Relaxed structures from a DFT study of the aqueous equilibrium [IrCl(H2O)5]²⁺ + Cl⁻ ⇌ [IrCl2(H2O)4]⁺ + H2O

They can include metastable forms and fragments. Learned potentials proposed many of the starting structures.

A dissolved species (2 Cl, 8 H, 1 Ir and 4 O atoms, charge +1, singlet), relaxed in B3LYP-D4 in a continuum of water:
15
pbc="F F F"
Ir 0.111 -0.018 -0.05
Cl 1.147 1.521 1.435
Cl -0.937 -1.558 -1.527
O 1.673 -1.351 0.22
O -1.4 1.358 -0.376
O -0.903 -0.9 1.524
O 1.189 0.808 -1.615
H -2.297 0.978 -0.339
H 1.611 -2.117 -0.382
H 0.629 1.261 -2.273
H -1.556 -1.557 1.217
H 1.704 -1.728 1.119
H -1.389 2.086 0.274
H 1.818 1.484 -1.3
H -1.402 -0.265 2.071

A dissolved species (2 Cl, 8 H, 1 Ir and 4 O atoms, charge +1, singlet), relaxed in B3LYP-D4 in a continuum of water:
15
pbc="F F F"
Ir -0.082 0 0.097
Cl -0.452 -2.307 -0.328
Cl 0.3 2.306 0.516
O -2.122 0.328 0.249
O 1.956 -0.351 0.029
O -0.189 0.416 -1.928
O -0.069 -0.393 2.13
H -2.33 1.267 0.416
H 2.169 -1.222 -0.356
H 0.137 1.31 -2.146
H -0.272 -1.328 2.321
H -2.61 0.092 -0.563
H 2.452 0.303 -0.498
H 0.795 -0.22 2.55
H 0.318 -0.2 -2.488

A dissolved species (2 Cl, 8 H, 1 Ir and 4 O atoms, charge +1, singlet), relaxed in B3LYP-D4 in a continuum of water:
15
pbc="F F F"
Ir 0.075 -0.046 0.027
Cl 1.155 1.17 1.759
Cl -1.01 -1.265 -1.7
O 1.545 -1.496 0.187
O -1.385 1.414 -0.12
O -0.989 -1.082 1.469
O 1.207 0.943 -1.398
H -2.141 1.131 -0.668
H 2.355 -1.149 0.606
H 1.096 0.552 -2.285
H -1.918 -1.252 1.225
H 1.827 -1.869 -0.669
H -1.764 1.676 0.74
H 0.965 1.884 -1.494
H -1.018 -0.611 2.322

A dissolved species (2 Cl, 8 H, 1 Ir and 4 O atoms, charge +1, singlet), relaxed in B3LYP-D4 in a continuum of water:
15
pbc="F F F"
Ir -0.008 0.059 0.042
Cl -0.48 1.841 1.542
Cl 0.46 -1.724 -1.457
O 0.033 -1.265 1.634
O -2.041 -0.261 -0.187
O -0.044 1.397 -1.537
O 2.022 0.392 0.277
H 0.231 -2.178 1.352
H -0.699 2.111 -1.419
H -2.251 -1.145 -0.543
H 2.558 -0.253 -0.222
H 2.309 1.27 -0.035
H -0.253 0.979 -2.393
H 0.709 -1.042 2.302
H -2.545 -0.182 0.644

A dissolved species with 12 outer waters (2 Cl, 32 H, 1 Ir and 16 O atoms, charge +1, singlet), relaxed in B3LYP-D4 in a continuum of water:
51
pbc="F F F"
Ir 0.911 0.027 -1.016
Cl 2.09 1.84 -0.013
Cl -0.28 -1.78 -2.041
O 2.573 -1.153 -0.672
O -0.704 1.264 -1.437
O 0.071 -0.391 0.837
O 1.775 0.385 -2.867
H -1.602 0.795 -1.329
H 2.475 -2.111 -0.937
H 1.21 0.997 -3.417
H -0.844 -0.799 0.801
H 2.934 -1.147 0.263
H -0.769 2.049 -0.818
H 2.678 0.804 -2.787
H -0.038 0.414 1.428
O -3.05 0.214 -1.038
H -2.891 -0.483 -0.366
H -3.458 0.969 -0.55
O -0.051 1.918 -4.049
H 0.178 2.852 -4.178
H -0.494 1.878 -3.173
O -0.526 1.633 2.416
H 0.016 1.848 3.19
H -1.419 1.361 2.753
O -3.056 0.878 3.02
H -3.145 0.058 3.53
H -3.431 0.669 2.149
O -3.875 2.555 0.156
H -4.279 2.574 1.036
H -2.961 2.901 0.282
O 4.172 1.46 -2.391
H 3.868 1.82 -1.534
H 4.405 2.237 -2.923
O -2.288 -1.625 0.918
H -1.903 -2.534 0.839
H -2.656 -1.56 1.812
O -0.727 -3.841 0.496
H -0.03 -3.556 1.127
H -0.469 -3.414 -0.344
O 3.548 -1.353 1.779
H 2.769 -1.833 2.146
H 3.585 -0.517 2.269
O -1.184 3.202 0.316
H -0.849 2.786 1.149
H -0.767 4.075 0.255
O 1.12 -2.553 2.247
H 0.766 -2.575 3.15
H 0.748 -1.737 1.842
O 2.301 -3.667 -1.53
H 2.113 -4.305 -0.823
H 1.443 -3.53 -1.972
